Relaxed point defects in SiO2 (Immm)

Each is one defect in a periodic cell, named by the atoms that it adds and removes. Nearby atoms may have rearranged, and its site needn't be the most stable one. Unless it was free, the lattice is the bulk crystal's, which may come from another functional.

One interstitial H atom (HO72Si36, charge +1), loosely relaxed in r2SCAN:
109
Lattice="3.7538 7.1113 9.499 -3.7538 7.1113 -9.499 -15.0152 0 0" pbc="T T T"
O -11.261 5.743 -7.643
O -3.929 8.326 -7.562
O -3.446 5.742 -7.428
O -11.089 8.368 -7.439
Si -11.228 6.986 -6.619
Si -3.784 7.06 -6.572
O -5.166 6.839 -5.761
O -12.612 7.012 -5.765
O -9.961 6.84 -5.624
O -2.568 7.346 -5.539
O -9.61 3.667 -4.798
O -15.059 7.293 -4.805
O -7.528 7.335 -4.691
O -16.292 10.601 -4.677
O -13.73 10.626 -4.693
O -1.956 3.447 -4.594
O -5.629 3.493 -4.589
H -15.236 10.523 -4.574
Si -13.495 7.091 -4.419
Si -5.961 7.105 -4.374
Si -9.08 7.099 -4.293
Si -16.588 7.183 -4.285
O -5.338 8.427 -3.67
Si -5.261 10.033 -3.558
O -13.336 5.759 -3.533
O -1.818 5.824 -3.473
O -13.021 8.37 -3.534
O -9.644 8.401 -3.51
Si -9.759 10.012 -3.525
Si -12.8 4.237 -3.385
O -5.756 5.846 -3.389
Si -12.893 9.963 -3.393
O -11.346 10.415 -3.372
O -3.665 10.424 -3.374
Si -9.727 4.282 -3.311
O -9.195 5.813 -3.323
O -1.852 8.443 -3.28
Si -2.124 10.016 -3.261
Si -5.351 4.288 -3.21
Si -2.224 4.272 -3.232
O -11.278 4.247 -2.859
O -3.782 4.179 -2.837
O -8.857 3.424 -2.268
O -13.719 3.456 -2.322
O -8.856 10.643 -2.345
O -6.166 10.555 -2.331
O -13.71 10.505 -2.117
O -1.335 10.74 -2.079
O -6.226 3.64 -2.021
O -1.326 3.656 -2.04
Si -7.494 11.277 -1.712
Si -15.014 2.849 -1.583
Si -7.54 2.806 -1.571
Si -14.952 11.329 -1.465
O -7.505 11.078 -0.118
O -7.715 2.895 0.031
O -14.81 2.985 0.014
O -14.953 11.123 0.115
Si -7.522 11.277 1.479
Si -7.495 2.796 1.616
Si -0.05 2.78 1.585
Si 0.067 11.295 1.718
O -1.371 3.585 2.029
O -6.2 3.664 2.036
O -8.871 10.593 2.061
O -6.218 10.557 2.106
O -13.751 10.398 2.326
O -1.35 10.819 2.318
O -13.787 3.356 2.434
O -8.795 3.405 2.398
O -11.286 4.251 2.739
O -3.772 4.36 2.772
O -11.252 10.319 3.148
O -3.795 10.355 3.107
Si -5.323 4.336 3.212
Si -2.212 4.364 3.165
Si -12.799 4.253 3.281
Si -9.764 4.257 3.323
O -1.659 5.876 3.285
Si -9.679 9.977 3.307
O -9.493 8.366 3.359
O -1.942 8.481 3.371
Si -5.357 10.034 3.36
Si -2.244 10.07 3.43
O -9.252 5.752 3.55
O -5.842 5.837 3.493
O -5.551 8.437 3.525
Si -12.769 9.902 3.5
O -13.369 5.707 3.563
O -12.847 8.286 3.639
Si -1.551 7.179 4.236
Si -9.094 7.159 4.351
Si -6.016 7.164 4.397
Si 1.525 7.062 4.465
O -5.479 3.453 4.556
O -2.015 3.612 4.584
O -9.11 10.612 4.679
O -7.568 7.308 4.834
O -0.028 7.321 4.776
O -2.521 7.022 5.506
O -10.063 7.147 5.64
O -12.679 6.812 5.839
O -5.147 7.065 5.752
Si -3.746 7.063 6.557
Si -11.303 7.049 6.669
O -3.678 5.744 7.472
O -11.412 8.393 7.541
O -3.626 8.371 7.486
O -11.084 5.775 7.639

One interstitial H atom (HO72Si36, charge -1), loosely relaxed in r2SCAN:
109
Lattice="3.7538 7.1113 9.499 -3.7538 7.1113 -9.499 -15.0152 0 0" pbc="T T T"
O -11.28 5.803 -7.646
O -3.717 5.812 -7.574
O -11.133 8.437 -7.536
O -3.751 8.434 -7.304
Si -11.222 7.094 -6.678
Si -3.784 7.029 -6.519
O -12.562 7.114 -5.754
O -9.917 6.924 -5.731
O -5.159 6.895 -5.686
O -2.505 6.947 -5.533
O -15.014 7.391 -4.851
O -9.686 3.617 -4.651
O -5.31 3.63 -4.655
O -2.01 3.627 -4.664
O -7.545 7.397 -4.714
O -13.065 3.482 -4.577
Si -9.102 7.134 -4.354
Si -13.458 7.217 -4.421
Si -6.004 7.119 -4.321
Si -16.514 7.165 -4.289
O -9.697 8.417 -3.575
O -13.313 5.887 -3.524
O -5.393 8.401 -3.548
O -13.009 8.481 -3.517
O -5.892 5.836 -3.366
O -9.243 5.861 -3.389
O -1.954 8.454 -3.422
Si -9.747 10.021 -3.433
Si -5.293 10.003 -3.399
Si -12.824 10.085 -3.43
Si -2.176 10.057 -3.408
O -1.518 5.857 -3.342
Si -9.75 4.329 -3.19
Si -5.271 4.342 -3.193
Si -12.851 4.367 -3.238
Si -2.158 4.369 -3.234
O -3.738 10.396 -3.186
O -11.279 10.448 -3.127
O -11.32 4.348 -2.774
O -3.697 4.486 -2.814
O -8.81 10.469 -2.202
O -13.719 10.669 -2.221
O -1.342 10.722 -2.201
O -1.364 3.53 -2.108
O -6.156 10.484 -2.129
O -8.927 3.624 -2.024
O -6.022 3.573 -2.019
O -13.755 3.751 -2.048
O -7.51 12.737 -1.978
Si -7.491 2.75 -1.851
Si -15.012 2.864 -1.562
Si -7.506 11.195 -1.569
Si -15.019 11.372 -1.566
O -7.482 2.982 -0.13
O -0.04 2.822 0.047
O -7.538 11.02 0.035
O -0.01 11.126 0.023
Si -7.482 2.869 1.434
Si -7.485 11.316 1.619
Si -0.019 11.332 1.622
Si 0 2.843 1.654
O -8.845 3.496 2.101
O -13.671 3.597 2.144
O -6.232 3.671 2.126
O -1.292 3.62 2.23
O -13.712 10.627 2.237
O -6.141 10.666 2.242
O -1.353 10.667 2.243
O -8.79 10.654 2.319
O -3.766 4.226 2.83
O -11.241 4.313 2.81
Si -9.67 4.302 3.206
O -11.262 10.376 3.153
Si -12.781 4.328 3.273
Si -5.324 4.336 3.262
Si -2.238 4.335 3.326
O -9.136 5.83 3.316
O -3.746 10.492 3.301
Si -12.819 10.053 3.448
O -13.292 5.851 3.453
O -5.711 5.894 3.454
O -1.802 5.883 3.476
O -9.541 8.411 3.484
O -13.015 8.452 3.549
Si -9.714 10.018 3.469
Si -5.303 10.094 3.511
Si -2.193 10.095 3.515
O -5.451 8.482 3.556
O -2.033 8.484 3.557
Si -9.024 7.111 4.293
Si -5.922 7.187 4.4
Si -1.595 7.187 4.416
Si 1.524 7.156 4.386
O -12.929 3.545 4.681
O -9.539 3.621 4.67
O -5.498 3.587 4.69
O -2.094 3.597 4.758
O -7.498 7.318 4.769
O -0.024 7.298 4.806
O -9.956 6.882 5.598
O -12.602 7.015 5.73
O -5.095 7.037 5.772
O -2.445 7.046 5.769
H -3.737 9.622 6.085
Si -11.225 7.068 6.58
Si -3.769 7.033 6.72
O -11.117 8.47 7.363
O -11.234 5.855 7.646
O -3.771 8.182 7.835

One Si vacancy (O72Si35), relaxed in r2SCAN:
107
Lattice="3.7538 7.1113 9.499 -3.7538 7.1113 -9.499 -15.0152 14.2226 0" pbc="T T T"
O -3.709 8.422 -7.54
O -5.003 10.707 -7.276
Si -3.809 7.058 -6.687
O -15.073 17.388 -6.565
O -7.459 11.194 -6.488
Si -13.498 17.186 -6.253
Si -9.035 11.334 -6.165
Si -5.9 11.349 -6.11
O -9.487 12.888 -6.122
O -13.12 15.619 -6.134
O -9.347 15.493 -6.023
O -2.559 7.018 -5.656
Si -9.736 14.174 -5.174
Si -12.844 14.365 -5.159
O -13.147 17.906 -4.846
O -1.891 3.573 -4.7
O -5.579 10.608 -4.712
O -9.324 10.668 -4.729
O -11.287 14.279 -4.73
O -9.383 17.734 -4.669
O -15.339 21.761 -4.397
Si -13.728 21.479 -4.301
Si -1.911 7.197 -4.191
O -6.253 14.504 -3.975
O -3.572 9.38 -3.778
O -8.84 14.013 -3.835
O -13.733 14.554 -3.823
O -5.953 8.205 -3.583
Si -5.229 9.632 -3.48
O -13.412 20.122 -3.479
Si -12.902 18.589 -3.4
O -1.961 5.828 -3.336
Si -9.747 18.448 -3.269
Si -2.23 4.232 -3.244
O -2.92 8.172 -3.23
Si -7.471 14.144 -2.979
O -11.34 18.428 -3.026
O -1.261 11.017 -2.804
O -5.836 10.402 -2.163
O -8.529 10.531 -2.218
O -7.136 12.756 -2.22
O -13.719 17.887 -2.209
O -8.953 17.675 -2.092
O -1.32 3.631 -2.035
O -7.634 15.362 -1.932
Si -14.952 25.703 -1.82
Si -7.175 11.23 -1.662
O -14.945 15.643 -1.706
Si -7.582 16.95 -1.607
Si -14.953 17.232 -1.408
O -0.109 11.161 -0.224
O -7.261 11.268 -0.044
O -7.435 17.125 -0.014
O -14.713 17.462 0.196
Si -0.054 11.335 1.408
Si -7.501 11.401 1.553
Si -7.5 17.099 1.593
Si 0.153 2.916 1.798
O 0.015 12.911 1.797
O -8.879 10.684 2.024
O -1.42 10.689 1.986
O -7.634 12.96 1.981
O -7.68 15.581 2.123
O -8.745 18.022 2.077
O -6.114 17.692 2.181
O -13.813 24.819 2.155
O -6.243 10.686 2.284
O -13.691 17.678 2.834
O -3.76 10.192 3.015
Si -7.792 14.222 2.982
O -11.169 18.204 3.068
O -1.812 8.359 3.17
Si -2.177 9.936 3.193
Si -9.603 18.541 3.341
Si -12.863 24.231 3.342
Si -5.315 9.972 3.392
O -1.784 5.795 3.53
O -9.49 20.14 3.531
O -13.078 22.622 3.475
O -1.446 14.113 3.647
O -9.241 14.226 3.742
Si -12.599 18.435 3.799
O -13.044 19.982 3.9
O -6.583 14.126 4.061
Si -1.519 7.199 4.261
Si 1.582 7.209 4.516
O -3.94 14.017 4.462
O -1.665 10.49 4.62
O -9.006 17.819 4.655
O -0.002 7.256 4.812
Si -2.393 14.028 4.956
Si -5.403 14.132 5.165
O -12.046 17.857 5.312
O -2.029 12.741 5.856
O -12.619 21.643 5.895
O -5.504 15.476 6.04
O -9.291 15.585 6.007
Si -1.577 11.203 6.064
Si -8.884 17.142 6.116
O -5.541 12.883 6.177
Si -5.804 17.052 6.188
O -0.046 11.099 6.584
O -7.349 17.273 6.628
Si -11.22 21.565 6.71
O -2.557 10.501 7.135
O -9.847 17.877 7.178
O -11.088 20.189 7.53
